Relaxed structures: R-3 ZnPtF6(01-12) on Pnma PbBr2(001)

3 cells of ZnPtF6(01-12) on 2 of PbBr2(001), with [2-1-10] along [010]; the film is strained by −0.8% and −3.1% in the plane and +0.7% along its normal. The learned potential PET-MAD placed the film on the substrate, for up to three pairs of terminations. DFT then relaxed up to 6 Å on each side of the interface, with the rest of the substrate held and the rest of the film rigid, and the same atoms of each slab alone.

The interface (32 Br, 90 F, 16 Pb, 15 Pt and 15 Zn atoms), relaxed in r2SCAN+rVV10:
168
Lattice="4.7317 0 0 0 16.0213 0 0 0 51.2" pbc="T T F"
Br 3.554 7.851 6.834
Br 3.554 15.862 6.834
Br 1.181 2.741 7.479
Br 1.181 10.751 7.479
Pb 1.187 6.066 7.77
Pb 1.187 14.076 7.77
Pb 3.544 1.814 9.082
Pb 3.544 9.825 9.082
Br 3.555 4.969 9.253
Br 3.555 12.979 9.253
Br 1.183 7.788 10.036
Br 1.183 15.799 10.036
Br 1.183 3.863 11.725
Br 1.183 11.873 11.725
Pb 3.549 5.88 12.408
Pb 3.549 13.891 12.408
Br 3.549 1.139 12.529
Br 3.549 9.15 12.529
Br 1.183 6.871 14.028
Br 1.183 14.882 14.028
Pb 1.183 2.13 14.15
Pb 1.183 10.141 14.15
Br 3.549 4.148 14.832
Br 3.549 12.159 14.832
Br 3.549 0.142 16.512
Br 3.549 8.153 16.512
Pb 1.183 6.136 17.195
Pb 1.183 14.146 17.195
Br 1.183 2.866 17.316
Br 1.183 10.877 17.316
Br 3.549 5.145 18.816
Br 3.549 13.155 18.816
Pb 3.549 1.875 18.937
Pb 3.549 9.886 18.937
Br 1.221 7.871 19.575
Br 1.186 15.858 19.565
Br 1.198 3.616 21.166
Br 1.294 11.642 21.52
Br 3.569 0.851 22.016
Pb 3.582 5.713 22.009
Pb 3.616 13.832 21.969
Br 3.695 8.863 22.104
Pb 1.188 1.981 23.573
Br 1.269 14.639 23.631
Br 1.24 6.497 23.691
Pb 1.319 9.573 23.833
Br 3.53 3.791 24.267
Br 3.857 11.079 25.212
F 0.678 8.26 26.146
F 0.789 2.571 26.151
F 0.619 13.535 26.314
F 2.232 4.693 27.22
F 3.042 2.048 27.329
F 2.945 7.425 27.312
F 2.18 15.474 27.339
F 2.067 10.136 27.441
F 2.965 12.877 27.418
Zn 3.834 11.129 27.739
Pt 1.453 3.029 27.886
Pt 1.365 8.41 27.928
Pt 1.397 13.803 28.015
Zn 3.704 0.398 28.143
Zn 3.658 5.751 28.068
F 4.59 4.027 28.381
F 0.636 6.65 28.391
F 0.667 1.374 28.527
F 4.524 9.392 28.485
F 0.619 12.127 28.592
F 4.542 14.766 28.61
F 2.155 3.434 29.683
F 2.114 8.594 29.736
F 3.059 11.33 29.804
F 2.211 14.097 29.797
F 2.92 0.738 29.894
F 2.954 6.008 29.871
F 4.517 2.614 31.003
F 0.593 5.306 30.971
F 4.512 7.946 30.999
F 0.616 10.654 30.973
F 4.519 13.291 30.997
F 0.596 15.997 30.997
Pt 3.768 0.93 31.626
Zn 1.42 3.592 31.58
Pt 3.769 6.269 31.618
Zn 1.416 8.948 31.586
Pt 3.774 11.604 31.588
Zn 1.41 14.258 31.602
F 2.192 1.864 32.224
F 3.018 4.592 32.216
F 2.192 7.204 32.224
F 3.018 9.932 32.216
F 2.192 12.544 32.224
F 3.018 15.273 32.216
F 4.551 1.169 33.374
F 4.551 6.509 33.374
F 4.551 11.85 33.374
F 0.636 3.842 33.452
F 0.636 9.182 33.452
F 0.636 14.523 33.452
F 2.161 0.402 34.611
F 3 3.139 34.617
F 2.161 5.742 34.611
F 3 8.479 34.617
F 2.161 11.083 34.611
F 3 13.819 34.617
Zn 3.772 1.399 35.229
Pt 1.409 4.069 35.231
Zn 3.772 6.74 35.229
Pt 1.409 9.409 35.231
Zn 3.772 12.08 35.229
Pt 1.409 14.75 35.231
F 0.652 2.395 35.847
F 0.652 7.736 35.847
F 0.652 13.076 35.847
F 4.558 5.007 35.854
F 4.558 10.348 35.854
F 4.558 15.688 35.854
F 2.185 4.313 37.004
F 2.185 9.653 37.004
F 2.185 14.993 37.004
F 3.002 1.645 37.083
F 3.002 6.985 37.083
F 3.002 12.326 37.083
F 0.634 0.942 38.247
F 4.527 3.545 38.242
F 0.634 6.282 38.247
F 4.527 8.886 38.242
F 0.634 11.623 38.247
F 4.527 14.226 38.242
Pt 3.778 1.871 38.847
Pt 3.778 7.211 38.847
Pt 3.778 12.551 38.847
Zn 1.39 4.549 38.891
Zn 1.39 9.889 38.891
Zn 1.39 15.23 38.891
F 3.029 0.187 39.469
F 2.215 2.828 39.49
F 3.029 5.528 39.469
F 2.215 8.169 39.49
F 3.029 10.868 39.469
F 2.215 13.509 39.49
F 4.605 2.121 40.593
F 4.605 7.462 40.593
F 4.605 12.802 40.593
F 0.637 4.79 40.76
F 0.637 10.131 40.76
F 0.637 15.471 40.76
F 2.175 1.431 41.984
F 2.969 4.089 42.003
F 2.175 6.771 41.984
F 2.969 9.43 42.003
F 2.175 12.111 41.984
F 2.969 14.77 42.003
Zn 3.86 2.387 42.39
Zn 3.86 7.728 42.39
Zn 3.86 13.068 42.39
Pt 1.401 5.084 42.58
Pt 1.401 10.425 42.58
Pt 1.401 15.765 42.58
F 4.575 0.745 43.177
F 0.614 3.408 43.197
F 4.575 6.085 43.177
F 0.614 8.749 43.197
F 4.575 11.426 43.177
F 0.614 14.089 43.197
F 2.135 0.008 44.301
F 2.135 5.348 44.301
F 2.135 10.689 44.301

The strained slab of R-3 ZnPtF6(01-12) alone (90 F, 15 Pt and 15 Zn atoms), relaxed in r2SCAN+rVV10:
120
Lattice="4.7317 0 0 0 16.0213 0 0 0 32" pbc="T T F"
F 0.698 2.8 6.938
F 0.698 8.14 6.938
F 0.697 13.48 6.938
F 2.228 4.745 8.034
F 2.228 10.085 8.034
F 2.229 15.426 8.034
F 2.993 2.073 8.066
F 2.993 7.413 8.066
F 2.993 12.754 8.066
Pt 1.433 3.075 8.657
Pt 1.433 8.415 8.657
Pt 1.433 13.756 8.656
Zn 3.704 0.431 8.846
Zn 3.704 5.772 8.846
Zn 3.704 11.112 8.846
F 0.654 1.389 9.244
F 4.594 4.074 9.222
F 0.654 6.73 9.244
F 4.594 9.414 9.222
F 0.654 12.07 9.244
F 4.594 14.754 9.222
F 2.187 3.374 10.48
F 2.187 8.715 10.48
F 2.186 14.055 10.479
F 2.962 0.694 10.645
F 2.962 6.034 10.645
F 2.962 11.374 10.645
F 0.608 5.323 11.745
F 0.608 10.663 11.745
F 0.608 16.003 11.745
F 4.53 2.623 11.769
F 4.53 7.963 11.769
F 4.53 13.303 11.768
Zn 1.439 3.604 12.332
Zn 1.439 8.944 12.331
Zn 1.439 14.284 12.332
Pt 3.783 0.942 12.387
Pt 3.783 6.283 12.387
Pt 3.783 11.623 12.387
F 2.207 1.879 12.993
F 3.033 4.608 12.986
F 2.207 7.22 12.993
F 3.033 9.948 12.986
F 2.207 12.56 12.993
F 3.033 15.289 12.986
F 4.566 1.185 14.143
F 4.566 6.525 14.143
F 4.566 11.866 14.143
F 0.651 3.858 14.222
F 0.651 9.198 14.222
F 0.651 14.539 14.222
F 2.176 0.417 15.381
F 3.014 3.154 15.386
F 2.176 5.758 15.381
F 3.014 8.495 15.386
F 2.176 11.098 15.381
F 3.014 13.835 15.386
Zn 3.787 1.415 15.998
Pt 1.424 4.085 16
Zn 3.787 6.755 15.998
Pt 1.424 9.425 16
Zn 3.787 12.096 15.998
Pt 1.424 14.766 16
F 0.667 2.411 16.616
F 4.573 5.023 16.623
F 0.667 7.752 16.616
F 4.573 10.364 16.623
F 0.667 13.092 16.616
F 4.573 15.704 16.623
F 2.2 4.328 17.774
F 2.2 9.669 17.774
F 2.2 15.009 17.774
F 3.017 1.661 17.852
F 3.017 7.001 17.852
F 3.017 12.342 17.852
F 0.648 0.958 19.017
F 4.542 3.561 19.011
F 0.648 6.298 19.017
F 4.542 8.902 19.011
F 0.648 11.639 19.017
F 4.542 14.242 19.011
Pt 3.793 1.886 19.616
Pt 3.793 7.227 19.616
Pt 3.793 12.567 19.616
Zn 1.405 4.565 19.66
Zn 1.405 9.905 19.66
Zn 1.405 15.245 19.66
F 3.043 0.203 20.239
F 3.043 5.544 20.239
F 3.043 10.884 20.239
F 2.23 2.844 20.26
F 2.23 8.184 20.26
F 2.23 13.525 20.26
F 4.62 2.137 21.362
F 4.62 7.478 21.362
F 4.62 12.818 21.362
F 0.652 4.806 21.529
F 0.652 10.147 21.529
F 0.652 15.487 21.529
F 2.19 1.446 22.754
F 2.984 4.105 22.772
F 2.19 6.787 22.754
F 2.984 9.446 22.772
F 2.19 12.127 22.754
F 2.984 14.786 22.772
Zn 3.874 2.403 23.159
Zn 3.874 7.743 23.159
Zn 3.874 13.084 23.159
Pt 1.416 5.1 23.349
Pt 1.416 10.44 23.349
Pt 1.416 15.781 23.349
F 4.589 0.761 23.947
F 4.589 6.101 23.947
F 4.589 11.441 23.947
F 0.629 3.424 23.966
F 0.629 8.764 23.966
F 0.629 14.105 23.966
F 2.15 0.024 25.07
F 2.15 5.364 25.07
F 2.15 10.704 25.07
